Relaxed point defects in Tm3AlO6 (R-3)

Each is one defect in a periodic cell, named by the atoms that it adds and removes. Nearby atoms may have rearranged, and its site needn't be the most stable one. Unless it was free, the lattice is the bulk crystal's, which may come from another functional.

One interstitial Ru atom (Al8O48RuTm24, charge +2), loosely relaxed in r2SCAN:
81
Lattice="0 0 -10.4195 -9.0881 5.247 -3.4732 9.0881 5.247 -3.4732" pbc="T T T"
O 0.561 9.113 -16.056
Tm -1.572 8.523 -15.313
O 2.934 8.088 -14.616
O -0.998 9.163 -13.206
O 3.874 4.179 -13.15
O 0.575 3.81 -12.759
O -1.505 5.476 -12.765
O 0.957 6.475 -12.775
O 7.612 5.455 -12.583
Tm -3.647 5.792 -12.61
Tm 5.357 5.758 -12.498
Tm 2.309 8.187 -12.543
Tm -1.413 3.481 -11.821
Tm -6.595 4.873 -11.837
Tm 2.226 4.919 -11.773
Tm -0.813 7.343 -11.771
O -5.439 6.669 -11.623
O 3.585 6.661 -11.589
O -2.977 7.665 -11.596
O -3.533 3.981 -11.204
O 2.83 2.824 -11.115
O 5.535 3.911 -11.145
Ru -9.087 5.245 -11.073
O 0.657 8.957 -11.122
Al 0 0 -10.409
O -1.025 4.013 -9.782
O -7.441 5.051 -9.726
O 1.679 5.055 -9.678
O -0.613 6.843 -9.697
O 5.127 6.428 -9.303
O -3.99 6.456 -9.293
O 3.011 8.093 -9.286
O 0.915 1.178 -9.109
Tm -3.191 4.443 -9.135
Tm 5.937 4.402 -9.072
Tm 2.305 2.981 -9.024
Tm 0.852 8.392 -9.031
Al 0.011 5.304 -8.706
Al -9.082 5.248 -8.453
Tm -0.923 2.355 -8.366
Tm -5.949 6.124 -8.295
Tm 3.146 6.109 -8.3
Tm -2.309 7.531 -8.348
O -3.057 2.454 -8.151
O -5.15 4.088 -8.123
O 3.975 4.062 -8.118
O -0.952 9.273 -8.013
O 0.619 3.75 -7.671
O -1.68 5.448 -7.73
O 7.432 5.449 -7.651
O 1.03 6.635 -7.642
Al -4.556 2.635 -6.969
Al 4.558 2.632 -6.97
O -0.652 1.53 -6.26
O -2.959 7.605 -6.308
O -5.616 6.546 -6.223
O 3.534 6.518 -6.203
O 3.003 2.842 -5.829
O -3.596 3.814 -5.818
O 5.501 3.842 -5.814
Tm -2.251 5.511 -5.664
Tm 0.843 3.155 -5.6
Tm 6.84 5.562 -5.559
Tm 1.425 7.009 -5.551
Al 4.586 7.835 -5.233
Tm -5.367 4.733 -4.875
Tm -2.323 2.282 -4.828
Tm 3.717 4.718 -4.827
O -0.595 6.623 -4.678
O -0.963 3.994 -4.65
O 1.528 5.024 -4.643
O -7.555 5.034 -4.54
O -3.875 6.319 -4.257
O 1.005 1.34 -4.176
O 5.229 6.288 -4.171
Al -0.002 5.233 -3.496
O -2.858 2.359 -2.752
O -5.106 4.133 -2.833
Tm 1.397 1.791 -2.084
Al 4.491 2.608 -1.76
O -0.581 1.436 -1.068

One interstitial Ru atom (Al8O48RuTm24, charge +4, atomic moments summing to 1.9 μB), loosely relaxed in r2SCAN:
81
Lattice="0 0 -10.4195 -9.0881 5.247 -3.4732 9.0881 5.247 -3.4732" pbc="T T T"
Al -0.008 10.481 -17.321
O 0.558 9.135 -15.945
Tm -1.637 8.449 -15.508
O 2.957 8.099 -14.61
Ru -0.007 10.471 -14.48
O -0.947 9.219 -13.373
O 3.859 4.176 -13.128
O 0.571 3.805 -12.755
O -1.491 5.476 -12.769
O 0.958 6.484 -12.796
Tm -3.62 5.809 -12.645
O 7.641 5.459 -12.46
Tm 5.326 5.761 -12.478
Tm 2.32 8.176 -12.547
Tm -6.493 4.84 -11.897
Tm -1.42 3.483 -11.84
Tm 2.208 4.92 -11.76
Tm -0.798 7.318 -11.761
O -5.42 6.665 -11.646
O 3.574 6.67 -11.596
O -2.947 7.681 -11.623
O 5.57 3.876 -11.179
O -3.534 3.981 -11.234
O 2.819 2.822 -11.082
O 0.645 8.975 -11.144
O -1.032 4.045 -9.811
O -7.502 5.092 -9.763
O 1.681 5.065 -9.654
O -0.591 6.86 -9.705
O 5.123 6.42 -9.328
O -4 6.465 -9.317
O 2.991 8.101 -9.298
Tm -3.228 4.453 -9.173
Tm 5.908 4.397 -9.107
Tm 2.316 3.004 -8.99
Tm 0.855 8.392 -9.007
O 0.894 1.145 -8.904
Al 0.016 5.325 -8.705
Tm -0.969 2.444 -8.434
Tm -2.315 7.512 -8.394
Tm 3.148 6.127 -8.29
Tm -5.927 6.163 -8.272
O -3.068 2.471 -8.163
O -5.17 4.111 -8.131
O 3.987 4.068 -8.135
O -0.972 9.25 -7.902
O -1.691 5.438 -7.764
O 0.587 3.759 -7.673
O 7.446 5.431 -7.691
O 1.025 6.66 -7.624
Al -4.569 2.643 -6.976
Al 4.567 2.638 -6.987
O -3.027 7.552 -6.377
O -0.588 1.48 -6.314
O -5.653 6.545 -6.204
O 3.543 6.506 -6.183
O 3.006 2.854 -5.854
O -3.609 3.792 -5.819
O 5.515 3.85 -5.834
Tm -2.258 5.467 -5.698
Tm 0.861 3.185 -5.604
Tm 6.843 5.55 -5.545
Tm 1.441 6.987 -5.526
Al 4.609 7.812 -5.234
Al 0.051 0.06 -4.867
Tm -5.366 4.73 -4.886
Tm -2.349 2.275 -4.82
Tm 3.731 4.707 -4.814
O -0.968 3.97 -4.664
O -0.617 6.618 -4.705
O 1.53 5.021 -4.638
O -7.555 5.032 -4.434
O -3.87 6.309 -4.287
O 5.258 6.269 -4.156
O 1.02 1.382 -4.143
Al -0.009 5.228 -3.503
O -5.07 4.109 -2.861
O -2.841 2.321 -2.756
Tm 1.396 1.806 -2.032
Al 4.462 2.594 -1.758
O -0.584 1.437 -0.953

One interstitial Ru atom (Al8O48RuTm24), loosely relaxed in r2SCAN:
81
Lattice="0 0 -10.4195 -9.0881 5.247 -3.4732 9.0881 5.247 -3.4732" pbc="T T T"
O 0.611 9.087 -16.33
Al -4.55 7.863 -15.612
Al 4.558 7.857 -15.606
Tm -1.443 8.815 -15.446
O 2.952 8.098 -14.582
O -1.013 9.867 -13.596
Ru -0.094 8.057 -13.359
O -5.225 4.166 -13.16
O 3.894 4.177 -13.168
O 7.54 5.548 -12.891
O -1.594 5.302 -12.752
O 0.576 3.788 -12.696
O 0.956 6.352 -12.673
Tm -3.778 5.705 -12.531
Tm 5.376 5.777 -12.536
Tm 2.382 8.196 -12.509
Tm -1.425 3.378 -11.735
Tm -6.894 4.912 -11.728
Tm 2.278 4.888 -11.742
O -5.508 6.639 -11.555
O -3.03 7.614 -11.558
O 3.616 6.641 -11.546
Tm -1.012 6.927 -11.488
O 0.474 8.867 -11.325
O 5.557 3.948 -11.175
O 2.891 2.832 -11.126
O -3.514 3.936 -11.104
Al -4.529 7.878 -10.421
O -1.007 3.905 -9.661
O 1.688 5.035 -9.668
O -7.335 5.12 -9.634
O -0.613 6.749 -9.457
O 0.959 1.221 -9.286
O -3.925 6.424 -9.271
O 3.01 8.068 -9.285
O 5.159 6.424 -9.246
Tm 6.055 4.371 -9.106
Tm 0.835 8.361 -9.088
Tm 2.323 2.95 -9.047
Tm -3.106 4.385 -9.009
Al 0.043 5.222 -8.563
Tm -0.818 2.074 -8.258
Tm -5.905 6.12 -8.299
Tm 3.174 6.076 -8.283
Tm -2.315 7.522 -8.248
O -2.998 2.393 -8.068
O 4.014 4.045 -8.117
O -0.95 9.248 -8.117
O -5.086 4.07 -8.047
O 0.693 3.691 -7.659
O 7.452 5.479 -7.688
O -1.664 5.419 -7.571
O 1.087 6.577 -7.61
Al -4.516 2.607 -6.915
O -5.552 6.535 -6.205
O 3.543 6.536 -6.2
O -2.922 7.617 -6.221
O -0.611 1.773 -6.146
O 3.054 2.861 -5.786
O 5.515 3.823 -5.78
O -3.591 3.838 -5.747
Tm 0.883 3.204 -5.569
Tm 6.851 5.549 -5.604
Tm -2.254 5.579 -5.507
Tm 1.452 7.071 -5.543
Al 0.012 0.164 -5.256
Tm -2.288 2.313 -4.81
Tm -5.393 4.722 -4.836
Tm 3.73 4.745 -4.824
O -7.562 5.018 -4.712
O -0.924 4.07 -4.614
O 1.545 5.07 -4.586
O -0.564 6.741 -4.551
O 1.054 1.372 -4.189
O -3.927 6.301 -4.172
O 5.207 6.306 -4.195
Al 0.007 5.176 -3.432
O -2.881 2.39 -2.732
Tm 1.437 1.788 -2.124
O -0.542 1.394 -1.231
Al 0.032 0.02 -0.063

One interstitial Ru atom (Al8O48RuTm24, charge -2), loosely relaxed in r2SCAN:
81
Lattice="0 0 -10.4195 -9.0881 5.247 -3.4732 9.0881 5.247 -3.4732" pbc="T T T"
Tm -1.391 8.73 -15.401
O 5.089 6.371 -14.567
O 2.823 8.124 -14.642
O -1.162 8.606 -13.289
O -5.237 4.194 -13.184
O 7.507 5.464 -13.1
O -1.551 5.465 -12.765
O 0.969 6.482 -12.768
O 0.596 3.871 -12.702
Tm -3.772 5.764 -12.526
Tm 5.414 5.752 -12.493
Tm 2.33 8.259 -12.537
Al -4.6 2.668 -12.152
Tm -1.425 3.484 -11.858
Tm 2.275 4.965 -11.798
Tm -7.066 4.985 -11.702
Tm -0.838 7.239 -11.743
O -5.534 6.674 -11.597
O 3.606 6.688 -11.579
O -3.013 7.631 -11.515
O 5.532 3.903 -11.228
O -3.539 3.981 -11.16
O 2.939 2.909 -11.141
O 0.682 8.867 -11.022
Ru 8.624 5.304 -10.213
O -1.019 3.941 -9.783
O 1.711 5.06 -9.732
O 0.992 1.274 -9.596
O -7.021 5.055 -9.573
O -0.611 6.747 -9.643
O -3.949 6.439 -9.292
O 5.139 6.418 -9.291
Tm 6.062 4.352 -9.192
O 3.048 8.047 -9.223
Tm 2.324 2.962 -9.093
Tm -3.124 4.391 -9.083
Tm 0.877 8.275 -8.941
Al 0.022 5.209 -8.701
Tm -0.827 2.077 -8.449
Tm -2.293 7.52 -8.363
Tm 3.194 6.048 -8.307
Tm -5.844 6.157 -8.257
O -0.952 9.252 -8.259
O -3.03 2.425 -8.187
O 4.017 4.047 -8.137
O -5.066 4.08 -8.001
Al -9.001 5.242 -8.006
O 0.699 3.692 -7.772
O -1.665 5.424 -7.681
O 1.061 6.479 -7.649
O 7.435 5.462 -7.505
Al 4.542 2.648 -6.968
Al -4.515 2.622 -6.944
O -0.833 2.075 -6.317
O -2.903 7.604 -6.302
O 3.523 6.533 -6.228
O -5.547 6.56 -6.159
O 0.611 9.016 -6.106
O 3.02 2.862 -5.814
O -3.585 3.821 -5.762
Tm 0.821 3.164 -5.657
O 5.461 3.84 -5.748
Tm -2.235 5.559 -5.592
Tm 1.421 7.045 -5.598
Tm 6.75 5.602 -5.45
Al -4.525 7.863 -5.225
Tm -2.328 2.291 -4.82
Tm -5.382 4.719 -4.84
Tm 3.68 4.747 -4.824
O -7.564 5.028 -4.826
O -0.551 6.648 -4.744
O 1.524 5.029 -4.641
O -0.955 4.036 -4.548
O -3.881 6.296 -4.199
O 1.069 1.421 -4.09
Al -9.07 5.244 -3.659
Al 0.012 5.266 -3.498
O 3.885 4.186 -2.776
O -2.943 2.409 -2.722
Tm 1.468 1.865 -1.998
O -0.58 1.456 -1.324

One interstitial Ru atom (Al8O48RuTm24, charge -4), loosely relaxed in r2SCAN:
81
Lattice="0 0 -10.4195 -9.0881 5.247 -3.4732 9.0881 5.247 -3.4732" pbc="T T T"
Al -4.496 7.892 -15.626
Tm -1.288 8.819 -15.293
O 2.894 8.102 -14.686
O 5.055 6.359 -14.57
O 7.463 5.46 -13.258
O 3.876 4.193 -13.187
O -1.29 8.614 -13.152
O 0.963 6.464 -12.756
O 0.609 3.875 -12.68
O -1.545 5.456 -12.736
Tm 2.273 8.304 -12.619
Tm 5.425 5.747 -12.513
Tm -3.746 5.767 -12.526
Al -4.585 2.66 -12.151
Tm -1.41 3.476 -11.827
Tm -7.003 4.975 -11.808
Tm 2.284 4.979 -11.77
Tm -0.833 7.237 -11.717
O -5.49 6.684 -11.636
O 3.588 6.699 -11.597
O -3.017 7.618 -11.451
O 5.559 3.945 -11.218
O 2.974 2.938 -11.1
O -3.533 3.99 -11.141
O 0.666 8.881 -11.002
Al 4.548 7.858 -10.43
Ru 9.074 5.253 -10.288
O 0.998 1.3 -9.78
O -1.027 3.951 -9.778
O 1.693 5.043 -9.713
O -6.854 5.075 -9.651
O -0.612 6.741 -9.612
O -3.95 6.431 -9.262
O 5.116 6.431 -9.28
O 3.049 8.032 -9.206
Tm -3.116 4.37 -9.056
Tm 6.061 4.376 -9.15
Tm 2.266 2.926 -9.042
Tm 0.878 8.262 -8.904
Al -0.005 5.197 -8.679
Tm -2.302 7.537 -8.354
O -0.962 9.267 -8.381
Tm -0.807 1.953 -8.348
Tm 3.17 6.03 -8.297
O -3.046 2.401 -8.167
Tm -5.846 6.157 -8.241
O 4.007 4.041 -8.127
O -5.084 4.077 -7.983
O 0.637 3.704 -7.748
O -1.685 5.438 -7.667
O 1.055 6.449 -7.625
O 7.361 5.477 -7.524
Al 4.53 2.633 -6.959
O -2.905 7.629 -6.304
O 0.636 8.984 -6.311
O -0.979 2.052 -6.202
O 3.519 6.515 -6.239
O -5.531 6.596 -6.139
O 3.01 2.851 -5.811
O -3.594 3.859 -5.783
Tm 0.761 3.067 -5.677
O 5.429 3.839 -5.73
Tm -2.222 5.609 -5.581
Tm 1.403 7.076 -5.57
Tm 6.715 5.603 -5.427
Tm -5.377 4.734 -4.876
O -7.546 5.03 -4.916
Tm -2.4 2.348 -4.768
Tm 3.636 4.739 -4.824
O 1.497 5.006 -4.655
O -0.551 6.659 -4.698
Al 0.006 0.003 -4.512
O -0.983 4.053 -4.508
O -3.867 6.316 -4.194
O 1.064 1.389 -4.057
Al 0.014 5.259 -3.488
O -5.153 4.168 -2.829
O -2.946 2.408 -2.667
Tm 1.494 1.879 -1.961
O -0.581 1.45 -1.435
Al 0.003 0.001 -0.282

One interstitial Ru atom (Al8O48RuTm24, charge -3, atomic moments summing to 0.9 μB), loosely relaxed in r2SCAN:
81
Lattice="0 0 -10.4195 -9.0881 5.247 -3.4732 9.0881 5.247 -3.4732" pbc="T T T"
Al -4.494 7.893 -15.631
Tm -1.309 8.816 -15.309
O 2.858 8.108 -14.683
O 5.052 6.364 -14.575
O 3.88 4.192 -13.188
O 7.471 5.462 -13.211
O -1.236 8.666 -13.158
O 0.964 6.471 -12.761
O 0.604 3.873 -12.685
O -1.546 5.457 -12.744
Tm 2.291 8.282 -12.594
Tm -3.748 5.764 -12.528
Tm 5.409 5.754 -12.525
Al -4.595 2.661 -12.154
Tm -1.416 3.475 -11.829
Tm -7.004 4.97 -11.805
Tm 2.278 4.972 -11.777
Tm -0.838 7.239 -11.724
O -5.504 6.675 -11.626
O 3.59 6.694 -11.593
O -3.017 7.62 -11.477
O 5.574 3.953 -11.217
O 2.974 2.93 -11.11
O -3.542 3.988 -11.142
O 0.669 8.881 -11.008
Al 4.557 7.859 -10.43
Ru 9.038 5.272 -10.274
O -1.026 3.934 -9.771
O 0.994 1.289 -9.721
O 1.697 5.042 -9.717
O -6.928 5.061 -9.647
O -0.613 6.739 -9.626
O -3.952 6.431 -9.269
O 5.13 6.427 -9.287
O 3.054 8.038 -9.213
Tm 2.285 2.939 -9.059
Tm -3.115 4.374 -9.058
Tm 6.058 4.371 -9.141
Tm 0.881 8.264 -8.923
Al 0 5.194 -8.686
Tm -0.808 1.98 -8.373
O -0.954 9.264 -8.352
Tm 3.178 6.035 -8.305
Tm -5.856 6.148 -8.252
Tm -2.3 7.533 -8.35
O -3.036 2.398 -8.169
O 4.012 4.04 -8.129
O -5.085 4.071 -8.007
Al -9.082 5.248 -7.971
O 0.647 3.689 -7.751
O -1.678 5.439 -7.668
O 1.056 6.455 -7.639
O 7.365 5.476 -7.518
Al 4.533 2.632 -6.959
O -2.886 7.64 -6.291
O -0.946 2.016 -6.22
O 3.516 6.517 -6.24
O -5.529 6.592 -6.157
O 0.622 8.995 -6.24
O 3.005 2.845 -5.817
O -3.59 3.856 -5.79
Tm 0.767 3.087 -5.668
O 5.437 3.836 -5.735
Tm -2.225 5.607 -5.582
Tm 1.403 7.051 -5.591
Tm 6.72 5.605 -5.429
Tm -5.373 4.735 -4.874
O -7.546 5.029 -4.88
Tm -2.388 2.345 -4.777
Tm 3.643 4.733 -4.83
O 1.498 5.009 -4.654
O -0.552 6.673 -4.694
O -0.977 4.053 -4.529
O -3.871 6.318 -4.196
O 1.062 1.39 -4.06
Al -9.083 5.246 -3.731
Al 0.012 5.26 -3.489
O -5.183 4.179 -2.812
O -2.949 2.411 -2.68
Tm 1.491 1.876 -1.973
O -0.578 1.449 -1.405

One interstitial Ru atom (Al8O48RuTm24, charge -1, atomic moments summing to 0.9 μB), loosely relaxed in r2SCAN:
81
Lattice="0 0 -10.4195 -9.0881 5.247 -3.4732 9.0881 5.247 -3.4732" pbc="T T T"
Tm -1.406 8.696 -15.393
O 5.096 6.359 -14.56
O 2.841 8.106 -14.645
O -1.087 8.653 -13.281
O -5.229 4.197 -13.191
O 7.52 5.467 -13.012
O -1.54 5.471 -12.777
O 0.975 6.472 -12.772
O 0.597 3.859 -12.714
Tm -3.741 5.774 -12.552
Tm 5.4 5.747 -12.49
Tm 2.334 8.225 -12.543
Al -4.584 2.651 -12.156
Tm -1.425 3.486 -11.875
Tm -6.928 4.957 -11.777
Tm 2.274 4.951 -11.799
Tm -0.826 7.239 -11.739
O -5.505 6.668 -11.605
O 3.604 6.676 -11.577
O -2.995 7.626 -11.516
O 5.55 3.894 -11.208
O -3.539 3.989 -11.176
O 2.93 2.885 -11.145
O 0.686 8.877 -11.024
Ru 8.567 5.376 -10.157
O -1.024 3.982 -9.806
O -7.137 5.01 -9.66
O 1.716 5.061 -9.733
O -0.605 6.77 -9.646
O 0.998 1.263 -9.495
O -3.974 6.445 -9.28
O 5.148 6.412 -9.303
Tm 6.064 4.346 -9.163
O 3.049 8.052 -9.233
Tm 2.344 2.972 -9.087
Tm -3.145 4.41 -9.098
Tm 0.878 8.291 -8.942
Al 0.029 5.235 -8.708
Tm -0.845 2.165 -8.527
Tm -2.294 7.523 -8.356
Tm -5.903 6.13 -8.298
Tm 3.201 6.054 -8.311
O -3.042 2.434 -8.214
O -0.942 9.254 -8.192
O 4.029 4.047 -8.131
O -5.097 4.079 -8.036
Al -9.046 5.234 -7.969
O 0.699 3.707 -7.781
O -1.666 5.426 -7.695
O 1.066 6.499 -7.652
O 7.41 5.446 -7.458
Al -4.517 2.622 -6.957
Al 4.549 2.644 -6.962
O -0.867 2.094 -6.404
O -2.898 7.605 -6.297
O 3.532 6.528 -6.229
O -5.558 6.555 -6.204
O 0.615 9.032 -5.997
O 2.994 2.852 -5.83
O -3.583 3.813 -5.78
Tm 0.808 3.19 -5.664
O 5.462 3.836 -5.74
Tm -2.233 5.549 -5.611
Tm 1.427 7.029 -5.599
Tm 6.76 5.597 -5.412
Al -4.526 7.858 -5.237
Tm -5.377 4.725 -4.863
Tm -2.335 2.283 -4.817
Tm 3.682 4.734 -4.824
O -7.56 5.033 -4.764
O -0.553 6.637 -4.74
O -0.959 4.022 -4.556
O 1.522 5.021 -4.649
O -3.884 6.291 -4.222
O 1.04 1.415 -4.105
Al -9.062 5.243 -3.594
Al 0.011 5.26 -3.501
O 3.892 4.177 -2.769
O -2.934 2.4 -2.724
Tm 1.465 1.854 -2.014
O -0.57 1.463 -1.249

One interstitial Ru atom (Al8O48RuTm24, charge +1, atomic moments summing to 1 μB), loosely relaxed in r2SCAN:
81
Lattice="0 0 -10.4195 -9.0881 5.247 -3.4732 9.0881 5.247 -3.4732" pbc="T T T"
O 0.626 9.005 -16.326
Tm -1.503 8.552 -15.31
O 2.929 8.062 -14.627
O 3.887 4.174 -13.152
O -1.032 9.107 -13.166
O 0.572 3.819 -12.74
O -1.511 5.485 -12.734
O 0.951 6.477 -12.749
O 7.621 5.44 -12.594
Tm -3.664 5.779 -12.595
Tm 5.375 5.752 -12.502
Tm 2.306 8.193 -12.549
Tm -6.641 4.845 -11.856
Tm -1.408 3.48 -11.801
Tm 2.235 4.916 -11.781
Tm -0.819 7.344 -11.751
O -5.451 6.653 -11.625
O 3.586 6.657 -11.591
O -2.991 7.662 -11.586
O 5.555 3.909 -11.15
O -3.539 3.98 -11.184
O 2.845 2.821 -11.123
O 0.652 8.966 -11.104
Ru -9.076 5.241 -10.988
O -1.028 4.002 -9.761
O -7.356 5.036 -9.709
O 1.679 5.034 -9.701
O -0.618 6.835 -9.683
O 5.119 6.432 -9.306
O -3.985 6.456 -9.291
O 3.01 8.088 -9.28
O 0.925 1.16 -9.121
Tm -3.181 4.434 -9.117
Tm 5.943 4.405 -9.077
Tm 2.295 2.957 -9.034
Tm 0.847 8.384 -8.997
Al 0.013 5.283 -8.708
Tm -0.921 2.316 -8.317
Tm -5.949 6.125 -8.313
Tm 3.142 6.089 -8.317
Tm -2.309 7.538 -8.348
O -3.07 2.444 -8.166
O 3.972 4.048 -8.132
O -5.15 4.083 -8.113
O -0.972 9.292 -8.075
O 0.638 3.745 -7.679
O -1.679 5.453 -7.715
O 7.42 5.464 -7.654
O 1.039 6.577 -7.672
Al -4.56 2.633 -6.975
Al 4.549 2.63 -6.975
Al 0.016 10.477 -6.943
O -2.933 7.618 -6.298
O -0.767 1.754 -6.181
O 3.55 6.504 -6.223
O -5.599 6.558 -6.236
O 2.994 2.846 -5.835
O -3.602 3.836 -5.834
O 5.491 3.843 -5.815
Tm 0.809 3.175 -5.588
Tm -2.246 5.534 -5.649
Tm 6.835 5.57 -5.56
Tm 1.43 7.002 -5.591
Al 4.583 7.836 -5.227
Al -0.009 0.008 -4.96
Tm -5.373 4.742 -4.884
Tm -2.354 2.322 -4.811
Tm 3.709 4.716 -4.826
O -0.574 6.634 -4.668
O -0.983 4.042 -4.593
O 1.532 5.021 -4.613
O -7.549 5.067 -4.613
O 1.005 1.342 -4.192
O -3.877 6.317 -4.25
O 5.22 6.282 -4.169
Al -0.006 5.249 -3.476
O -5.103 4.125 -2.844
O -2.856 2.372 -2.716
Tm 1.405 1.802 -2.099
Al 4.514 2.613 -1.759
O -0.574 1.437 -1.077

One interstitial Ru atom (Al8O48RuTm24, charge +3, atomic moments summing to 1 μB), loosely relaxed in r2SCAN:
81
Lattice="0 0 -10.4195 -9.0881 5.247 -3.4732 9.0881 5.247 -3.4732" pbc="T T T"
O 0.552 9.13 -15.969
Tm -1.624 8.488 -15.405
O 2.948 8.092 -14.602
Ru -0.006 10.486 -14.516
Al 9.073 5.251 -13.864
O -0.947 9.167 -13.286
O 3.862 4.178 -13.142
O 0.572 3.807 -12.762
O -1.499 5.478 -12.775
O 0.958 6.476 -12.788
Tm -3.636 5.804 -12.624
O 7.615 5.455 -12.543
Tm 5.336 5.761 -12.494
Tm 2.311 8.181 -12.533
Tm -1.42 3.485 -11.841
Tm -6.544 4.868 -11.827
Tm 2.214 4.918 -11.766
Tm -0.8 7.334 -11.769
O -5.426 6.675 -11.63
O 3.58 6.663 -11.584
O -2.958 7.676 -11.61
O 5.541 3.896 -11.161
O -3.532 3.982 -11.22
O 2.821 2.822 -11.102
O 0.656 8.955 -11.106
O -1.031 4.03 -9.805
O -7.464 5.053 -9.712
O 1.679 5.06 -9.664
O -0.604 6.85 -9.699
O 5.131 6.424 -9.313
O -3.995 6.463 -9.305
O 3.003 8.096 -9.283
Tm -3.213 4.451 -9.155
Tm 5.935 4.4 -9.094
O 0.902 1.162 -9.016
Tm 2.312 2.993 -9.011
Tm 0.851 8.389 -9.006
Al 0.012 5.315 -8.706
Tm -0.953 2.396 -8.435
Al -9.03 5.257 -8.399
Tm -2.311 7.524 -8.372
Tm -5.938 6.143 -8.284
Tm 3.149 6.118 -8.293
O -3.061 2.462 -8.154
O -5.155 4.098 -8.121
O 3.987 4.066 -8.132
O -0.964 9.265 -7.958
O 0.596 3.746 -7.681
O -1.689 5.44 -7.749
O 7.457 5.443 -7.685
O 1.026 6.641 -7.627
Al -4.562 2.639 -6.967
Al 4.567 2.641 -6.981
O -0.59 1.489 -6.325
O -2.996 7.578 -6.341
O -5.638 6.541 -6.211
O 3.537 6.517 -6.192
O 3.008 2.852 -5.843
O -3.603 3.801 -5.807
O 5.511 3.85 -5.828
Tm -2.257 5.488 -5.681
Tm 0.858 3.172 -5.609
Tm 6.844 5.558 -5.562
Tm 1.433 7.003 -5.533
Al 4.592 7.83 -5.234
Tm -5.373 4.731 -4.869
Tm -2.33 2.275 -4.827
Tm 3.726 4.717 -4.823
O -0.962 3.977 -4.666
O -0.61 6.62 -4.698
O 1.529 5.024 -4.647
O -7.563 5.033 -4.478
O -3.874 6.315 -4.269
O 1.01 1.364 -4.164
O 5.247 6.282 -4.169
Al -0.006 5.231 -3.504
O -2.855 2.343 -2.765
O -5.102 4.132 -2.831
Tm 1.392 1.796 -2.061
Al 4.47 2.599 -1.76
O -0.588 1.44 -1.024
